Relaxed surfaces of Sr2Ir3O8 (C2/m)

Miller indices refer to the conventional cell with roughly a = 11.4 Å, b = 6.5 Å, c = 5.5 Å, beta = 111.0°. A slab's termination, or an adsorbate's site, needn't be the most stable one. Unless it was free, the lattice is the bulk crystal's, which may come from another functional.

A (113) slab (24 Ir, 64 O and 16 Sr atoms), relaxed in r2SCAN:
104
Lattice="6.5446 0 0 1.3029 18.2485 0 0 0 27.4806" pbc="T T F"
O 0.505 6.536 7.691
O 7.416 15.75 8.111
Sr 6.385 17.839 8.128
O 2.349 17.952 8.172
O 5.638 3.759 8.295
O 4.767 7.414 8.342
Ir 5.465 5.669 8.538
O 3.298 14.234 8.5
Ir 2.697 16.176 8.601
Ir 6.541 8.017 8.812
Sr 5.87 14.141 8.778
O 6.342 9.995 8.938
O 4.63 16.559 9.188
O 3.08 2.634 9.419
Sr 1.777 4.888 9.408
O 1.843 8.705 9.527
Ir 1.462 10.755 9.636
O 3.217 11.566 9.818
O 1.085 12.751 9.825
Ir 4.828 3.056 9.946
O 4.168 4.958 9.882
O 5.353 1.089 9.982
Sr 1.376 1.101 10.214
Ir 2.883 13.479 10.233
O 2.671 15.516 10.499
O 6.653 3.456 10.687
O 6.18 8.026 10.778
Sr 4.858 10.196 10.967
O 4.755 14.065 10.957
Ir 4.544 16.14 11.155
O 1.004 10.22 11.423
O 1.855 6.343 11.478
Ir 1.464 8.295 11.484
O 6.348 16.765 11.535
O 4.322 18.105 11.519
Ir 4.834 0.497 11.821
Sr 4.509 6.456 11.768
O 4.559 2.536 11.951
O 3.286 8.684 12.17
O 2.74 13.135 12.232
O 0.15 1.13 12.497
Ir 6.423 3.179 12.645
Sr 1.478 15.419 12.683
O 1.667 3.817 13.034
O 6.159 5.136 12.966
O 5.07 11.601 12.986
Ir 4.545 13.55 12.961
O 4.07 15.483 12.972
Ir 1.422 5.776 13.328
Sr 1.1 11.727 13.339
O 1.197 7.827 13.515
O 6.372 13.953 13.672
O 4.657 0.263 13.809
O 3.287 6.39 13.964
Sr 3.384 2.489 14.141
Ir 3.063 8.441 14.152
O 2.818 10.4 14.447
Ir 6.484 0.667 14.521
O 5.959 2.615 14.494
O 4.871 9.081 14.514
O 1.717 16.982 14.51
Ir 4.607 11.037 14.835
Sr 4.309 17.046 14.799
O 4.336 13.086 14.984
O 1.745 1.082 15.249
O 1.199 5.533 15.31
O 6.471 11.68 15.53
Sr 6.521 7.761 15.712
Ir 6.196 13.719 15.66
O 5.984 15.699 15.947
Ir 3.021 5.921 15.996
O 2.631 7.874 16.002
O 1.466 14.361 15.961
O 3.481 3.997 16.056
Ir 1.243 16.325 16.327
O 6.273 0.152 16.524
Sr 6.171 4.021 16.512
O 4.85 6.19 16.702
O 4.377 10.759 16.794
O 3.115 16.95 16.984
Ir 1.6 0.739 17.248
Sr 3.109 13.114 17.266
Ir 6.202 11.16 17.535
O 5.677 13.126 17.499
O 6.862 9.257 17.598
O 3.399 1.466 17.656
O 1.267 2.651 17.661
Ir 3.023 3.462 17.844
O 2.642 5.512 17.953
Sr 2.709 9.328 18.074
O 1.406 11.58 18.063
O 1.156 15.908 18.294
O 4.687 4.221 18.542
Sr 5.158 0.077 18.704
Ir 4.49 6.199 18.668
Ir 5.566 8.546 18.943
Ir 3.089 16.291 18.881
O 2.488 18.233 18.981
O 6.264 6.802 19.138
O 5.392 10.457 19.186
O 3.437 14.513 19.305
Sr 5.945 14.627 19.352
O 4.914 16.718 19.372
O 3.982 7.679 19.791

A (221) slab (30 Ir, 80 O and 20 Sr atoms), relaxed in r2SCAN:
130
Lattice="12.9462 0 0 6.1407 12.4788 0 0 0 27.0543" pbc="T T F"
O 5.988 1.545 8.052
O 12.461 1.545 8.052
Sr 3.419 1.851 8.311
Sr 9.892 1.851 8.311
O 8.113 3.706 8.303
O 14.586 3.706 8.303
O 11.813 10.905 8.294
O 18.286 10.905 8.294
O 1.827 0.098 8.609
O 8.3 0.098 8.609
Ir 6.626 3.067 9.099
Ir 13.099 3.067 9.099
Ir 6.157 12.449 9.163
Ir 12.63 12.449 9.163
O 10.311 8.613 9.496
O 16.784 8.613 9.496
Ir 5.568 9.456 9.538
Ir 12.041 9.456 9.538
Sr 9.182 10.836 9.911
Sr 15.655 10.836 9.911
O 4.681 0.121 10.046
O 11.155 0.121 10.046
O 4.675 3.043 9.999
O 11.148 3.043 9.999
O 4.355 6.092 10.022
O 10.828 6.092 10.022
Sr 8.325 6.294 10.123
Sr 14.798 6.294 10.123
O 6.772 10.824 10.245
O 13.245 10.824 10.245
O 6.491 7.961 10.442
O 12.964 7.961 10.442
O 6.665 1.599 10.465
O 13.138 1.599 10.465
O 6.714 4.518 10.524
O 13.187 4.518 10.524
Ir 4.854 4.657 11.23
Ir 11.327 4.657 11.23
Ir 4.618 7.718 11.159
Ir 11.091 7.718 11.159
Ir 4.858 1.531 11.418
Ir 11.331 1.531 11.418
O 2.99 4.775 11.951
O 9.463 4.775 11.951
O 9.276 7.634 12.138
O 15.749 7.634 12.138
O 3.08 1.238 12.206
O 9.553 1.238 12.206
Sr 7.869 3.016 12.218
Sr 14.342 3.016 12.218
O 9.1 10.78 12.4
O 15.573 10.78 12.4
O 5.326 3.142 12.486
O 11.799 3.142 12.486
O 4.981 6.278 12.523
O 11.454 6.278 12.523
O 4.885 9.069 12.687
O 11.359 9.069 12.687
Sr 6.488 10.881 12.702
Sr 12.961 10.881 12.702
O 5.171 0.223 12.889
O 11.644 0.223 12.889
Ir 3.125 6.061 13.466
Ir 9.598 6.061 13.466
Ir 9.56 9.19 13.527
Ir 16.033 9.19 13.527
Ir 9.522 12.319 13.588
Ir 15.995 12.319 13.588
O 7.808 5.678 14.165
O 14.281 5.678 14.165
Sr 6.158 7.499 14.353
Sr 12.632 7.499 14.353
O 7.761 9.311 14.367
O 14.235 9.311 14.367
O 7.666 12.102 14.531
O 14.139 12.102 14.531
O 7.654 2.759 14.568
O 14.127 2.759 14.568
O 10.02 7.6 14.654
O 16.494 7.6 14.654
Sr 5.111 2.885 14.837
Sr 11.584 2.885 14.837
O 3.426 4.663 14.849
O 9.899 4.663 14.849
O 9.844 10.746 14.917
O 16.317 10.746 14.917
O 3.517 1.126 15.103
O 9.99 1.126 15.103
Ir 8.121 4.371 15.636
Ir 14.594 4.371 15.636
Ir 1.652 1.244 15.825
Ir 8.125 1.244 15.825
Ir 8.029 10.662 15.895
Ir 14.502 10.662 15.895
O 6.265 1.383 16.531
O 12.738 1.383 16.531
O 6.314 4.303 16.59
O 12.787 4.303 16.59
O 6.156 10.419 16.613
O 12.629 10.419 16.613
O 5.875 7.556 16.809
O 12.348 7.556 16.809
Sr 10.795 12.086 16.931
Sr 17.268 12.086 16.931
O 8.298 5.78 17.008
O 14.771 5.78 17.008
O 8.292 12.288 17.032
O 14.765 12.288 17.032
O 1.831 2.858 17.055
O 8.304 2.858 17.055
Sr 9.938 7.544 17.143
Sr 16.411 7.544 17.143
Ir 7.079 8.924 17.516
Ir 13.552 8.924 17.516
O 8.809 9.767 17.558
O 15.282 9.767 17.558
Ir 6.489 5.932 17.891
Ir 12.963 5.932 17.891
Ir 6.353 2.834 17.955
Ir 12.827 2.834 17.955
O 4.679 5.803 18.445
O 11.152 5.803 18.445
Sr 3.087 4.05 18.743
Sr 9.561 4.05 18.743
O 4.866 2.196 18.751
O 11.339 2.196 18.751
O 7.307 7.475 18.76
O 13.78 7.475 18.76
O 6.991 4.357 19.002
O 13.464 4.357 19.002

A (331) slab (24 Ir, 64 O and 16 Sr atoms, net moment 2 μB), relaxed in r2SCAN:
104
Lattice="6.5446 0 0 -1.7597 17.3278 0 0 0 29.318" pbc="T T F"
O 3.526 1.137 7.905
O -0.385 16.302 7.978
Sr 6.141 0.831 8.154
O 3.813 4.198 8.402
O 1.224 2.528 8.607
Ir 1.135 16.839 8.802
Ir 3.032 2.602 9.16
O 3.374 13.702 9.394
O 1.304 11.558 9.502
Sr -0.581 13.525 9.528
O 3.096 16.787 9.657
Ir 3.583 5.562 9.754
O 5.297 6.429 9.833
O 4.864 2.404 9.987
Sr -0.037 4.203 9.994
O 1.081 15.231 10.067
O 2.864 0.838 10.308
Ir 2.837 12.059 10.313
O 2.378 4.139 10.353
Ir 2.96 15.08 10.745
O 5.19 8.978 10.829
O 2.974 7.059 10.924
Sr 1.148 8.821 10.922
O 4.845 12.027 11.137
Ir 4.711 0.833 11.208
O 4.834 14.903 11.432
O 2.816 10.452 11.549
Ir 4.796 7.249 11.651
O -0.027 1 11.903
O 2.873 13.367 11.853
Sr -0.073 16.584 11.898
O 2.51 16.467 12.136
Ir 4.683 10.277 12.198
O 0.238 3.896 12.438
O 0.087 7.164 12.593
Sr 2.843 3.803 12.723
Ir 4.707 13.362 12.74
O 4.502 2.03 12.805
O 4.547 5.621 12.882
O -0.011 10.082 12.934
O 4.513 8.503 13.258
Ir -0.218 2.256 13.449
Sr 1.603 11.803 13.371
O -0.051 13.611 13.525
O 4.223 11.653 13.604
Ir -0.2 5.393 13.711
Ir -0.177 8.509 14.183
O 0.123 16.437 14.283
O 1.646 2.222 14.364
O 4.416 14.514 14.367
O 1.622 5.173 14.507
Sr 2.728 16.28 14.55
O 6.131 0.744 14.771
Sr 3.27 6.959 14.762
O 6.097 3.704 14.909
O -0.668 6.798 15.036
O 1.595 8.733 14.98
Ir -0.365 14.745 15.173
Ir 1.402 0.532 15.579
O 1.798 11.606 15.741
Ir 1.411 3.668 15.828
O -0.482 9.641 15.837
Sr 4.424 11.458 15.982
O 1.482 14.791 16.123
O 3.213 0.303 16.391
O -0.517 13.186 16.438
Sr 4.883 2.13 16.523
O 3.229 3.899 16.481
Ir 1.313 9.897 16.599
O -0.65 16.123 16.745
O 0.947 2.031 16.838
O 3.477 6.775 17.186
Ir 1.355 12.991 17.154
O 1.207 4.922 17.373
Sr -0.492 6.676 17.426
O 3.147 9.875 17.489
Ir 1.199 16.055 17.694
O 3.225 12.797 17.804
O 1.166 8.348 17.896
Ir 3.008 5.076 18.087
O 1.186 11.238 18.198
O 0.853 14.27 18.522
Sr 4.901 14.431 18.458
O 3.05 16.112 18.508
Ir 3.034 8.157 18.59
O 5.254 1.725 18.897
O 4.851 5.04 18.987
Ir 3.183 11.181 19.03
Sr 1.142 1.678 19.261
O 2.817 3.482 19.288
O 4.91 7.982 19.284
Ir 4.02 0.299 19.469
O 0.558 16.738 19.499
O 2.871 6.435 19.656
Sr 0.024 9.734 19.777
O 4.722 11.661 19.849
O 2.624 9.537 19.938
Ir 4.649 3.261 20.106
Ir 4.828 6.346 20.515
O -0.095 3.317 20.672
O 3.844 1.647 20.841
Sr 1.571 5.019 21.123
O 4.169 4.715 21.38
O -0.203 6.844 21.368

A (33-1) slab (18 Ir, 48 O and 12 Sr atoms), relaxed in r2SCAN:
78
Lattice="6.5446 0 0 -1.5407 15.3404 0 0 0 26.8023" pbc="T T F"
O 1.519 7.756 7.573
O 2.966 5.429 8.431
Ir 3.012 7.412 8.498
Sr -0.356 8.932 8.807
O 3.626 9.257 8.781
O 5.767 0.305 8.893
Sr 3.299 0.606 8.893
O 4.459 2.733 8.876
Ir 4.642 4.695 9.104
O 0.013 12.531 9.147
O 4.973 6.776 9.172
Ir 6.222 2.015 9.515
O -0.135 3.993 9.543
O 1.564 1.697 10.034
O 1.304 10.201 10.201
Ir 1.437 12.231 10.202
O 3.002 7.542 10.532
Sr 4.682 13.782 10.455
O 2.023 14.13 10.474
Sr 1.637 5.226 10.587
Ir 3.184 9.597 10.664
O 3.385 11.636 10.828
O 4.24 5.12 10.948
O 5.043 8.965 11.142
Ir 4.824 6.962 11.227
O 6.232 2.11 11.467
O 0.076 6.575 11.9
O -0.235 15.023 11.941
Ir 1.485 1.709 12.057
O 1.452 12.374 12.231
O 1.946 3.627 12.43
Ir 1.621 14.415 12.437
Sr 0.191 10.096 12.478
Sr 4.507 3.376 12.636
O 2.746 9.906 12.614
O 3.351 1.12 12.67
O 3.479 13.789 12.831
Ir 3.28 11.778 12.906
O 4.613 6.854 13.238
O 5.074 11.438 13.568
Ir -0.138 6.514 13.9
O -0.337 4.503 13.975
O 1.332 1.832 14.136
O 0.396 8.386 14.193
Sr -1.365 14.916 14.17
Sr 2.951 8.196 14.329
Ir 1.521 3.877 14.369
O 1.196 14.665 14.376
O 1.69 5.918 14.575
Ir 3.198 1.243 14.749
O 3.377 3.269 14.866
O 3.066 11.717 14.907
O 4.995 0.841 15.34
Ir 4.863 11.33 15.579
O 4.643 9.327 15.664
O -1.099 13.172 15.858
O -0.243 6.656 15.979
Ir -0.043 8.695 16.142
Sr 1.505 13.066 16.219
O 1.119 4.162 16.332
O 0.14 10.75 16.274
Sr 5.005 4.51 16.352
Ir 1.705 6.061 16.604
O 1.838 8.091 16.606
O 3.118 1.255 16.772
Ir 5.005 0.937 17.292
O 3.277 14.299 17.263
O 4.714 11.516 17.634
O 3.128 5.761 17.66
Ir 5.044 13.597 17.702
O 0.224 0.219 17.931
Sr 1.384 2.346 17.913
O 5.46 2.647 17.914
O -0.484 9.035 18.026
Sr 3.498 9.36 17.999
Ir 0.13 10.88 18.308
O 0.176 12.863 18.375
O 1.623 10.536 19.233
